Relaxed surfaces of Sr3La2Te10 (I4/mmm)

Miller indices refer to the conventional cell with roughly a = 4.5 Å, c = 47.4 Å. A slab's termination, or an adsorbate's site, needn't be the most stable one. Unless it was free, the lattice is the bulk crystal's, which may come from another functional.

A (001) slab (2 La, 3 Sr and 10 Te atoms), relaxed in r2SCAN+rVV10 with the first 8 atoms held:
15
Lattice="4.544 0 0 0 4.544 0 0 0 36.8907" pbc="T T F"
Te 2.272 0 12.8
Te 0 2.272 12.8
Sr 2.272 2.272 15.7
Te 0 0 16.439
Te 2.272 2.272 19.041
La 0 0 19.678
Te 2.272 0 22.385
Te 0 2.272 22.385
Te 2.272 0 7.793
Te 0 2.272 7.793
Sr 0 0 10.264
La 2.272 2.272 24.952
Te 0 0 25.661
Te 2.272 2.272 28.608
Sr 0 0 28.82

A (114) slab (8 La, 12 Sr and 40 Te atoms), relaxed in r2SCAN+rVV10 with the first 22 atoms held:
60
Lattice="6.4262 0 0 3.2131 24.9902 0 0 0 28.2761" pbc="T T F"
Sr 6.426 24.164 11.837
La 3.213 14.285 12.533
Te 6.426 14.9 12.697
Te 4.82 21.344 12.749
Te 8.033 21.344 12.749
Sr 6.426 4.382 13.223
Te 3.213 5.097 13.413
Te 1.607 11.256 13.39
Te 4.82 11.256 13.39
Te 3.213 17.415 13.366
Sr 6.426 18.13 13.556
Te 1.607 1.167 14.03
Te 4.82 1.167 14.03
Te 6.426 7.611 14.082
La 3.213 8.226 14.246
Sr 3.213 23.338 14.942
La 6.426 13.459 15.639
Te 3.213 14.074 15.802
Te 4.82 20.518 15.854
Te 8.033 20.518 15.854
Sr 3.213 3.556 16.328
Te 6.426 16.589 16.471
Te 1.655 2.777 8.104
Te 4.771 2.777 8.104
Sr 6.426 0.019 8.802
Te 3.213 15.615 9.482
Te 4.84 22.234 9.542
Te 8.013 22.234 9.542
La 6.426 15.162 9.653
Te 6.426 18.244 10.136
Sr 3.213 5.261 10.173
Te 6.426 6.052 10.222
Te 1.562 12.083 10.274
Te 4.865 12.083 10.274
Sr 3.213 18.89 10.473
Te 1.608 2.022 11.031
Te 4.819 2.022 11.031
Te 3.213 8.484 11.019
La 6.426 9.06 11.233
Te 1.618 10.49 16.309
Te 4.808 10.49 16.309
Te 6.426 4.385 16.481
Sr 3.213 17.259 16.754
Te 3.213 6.792 17.091
La 6.426 7.577 17.387
Te 1.534 0.184 17.536
Te 4.892 0.184 17.536
Sr 6.426 22.448 18.153
La 3.213 12.607 18.647
Te 6.426 13.157 18.827
Te 4.779 19.675 18.854
Te 8.074 19.675 18.854
Sr 6.426 2.967 19.304
Te 1.69 9.633 19.639
Te 4.736 9.633 19.639
Sr 6.426 16.34 19.595
Te 3.213 3.463 19.79
Te 3.213 15.616 19.812
La 3.213 6.593 20.168
Te 6.426 6.151 20.378

A (112) slab (8 La, 12 Sr and 40 Te atoms), relaxed in r2SCAN+rVV10 with the first 22 atoms held:
60
Lattice="6.4262 0 0 0 24.3627 0 0 0 27.7233" pbc="T T F"
Te 3.213 17.864 11.461
Sr 0 18.597 11.558
Te 1.607 11.758 12.269
Te 4.82 11.758 12.269
Sr 3.213 23.939 12.269
Sr 0 4.918 12.98
Te 3.213 5.652 13.077
Te 0 8.231 13.421
La 3.213 8.862 13.505
Te 1.607 21.259 13.533
Te 4.82 21.259 13.533
Te 1.607 1.833 14.19
Te 4.82 1.833 14.19
La 0 14.23 14.219
Te 3.213 14.86 14.303
Te 0 17.44 14.646
Sr 3.213 18.173 14.743
Te 1.607 11.334 15.454
Te 4.82 11.334 15.454
Sr 0 23.515 15.454
Sr 3.213 4.495 16.165
Te 0 5.228 16.262
Te 3.213 15.562 7.834
Te 1.659 2.791 8.109
Te 4.768 2.791 8.109
La 0 15.181 8.129
Te 0 18.306 8.092
Sr 3.213 18.871 8.481
Sr 0 0.107 9.001
Te 1.547 12.198 9.067
Te 4.879 12.198 9.067
Te 0 6.222 9.809
Sr 3.213 5.435 9.852
Te 1.683 21.837 9.912
Te 4.744 21.837 9.912
Te 3.213 8.725 10.276
La 0 9.33 10.42
La 3.213 14.58 11.009
Te 1.606 2.312 11.103
Te 4.82 2.312 11.103
Te 0 15.333 11.208
Te 3.213 7.759 16.516
Te 1.607 20.779 16.62
Te 4.819 20.779 16.62
La 0 8.511 16.714
La 3.213 13.761 17.303
Te 0 14.367 17.448
Te 1.53 1.254 17.811
Te 4.896 1.254 17.811
Te 3.213 16.87 17.915
Sr 0 17.656 17.871
Te 1.666 10.894 18.656
Te 4.761 10.894 18.656
Sr 3.213 22.985 18.722
Sr 0 4.22 19.242
Te 3.213 4.785 19.631
La 3.213 7.911 19.595
Te 1.554 20.301 19.614
Te 4.872 20.301 19.614
Te 0 7.529 19.89
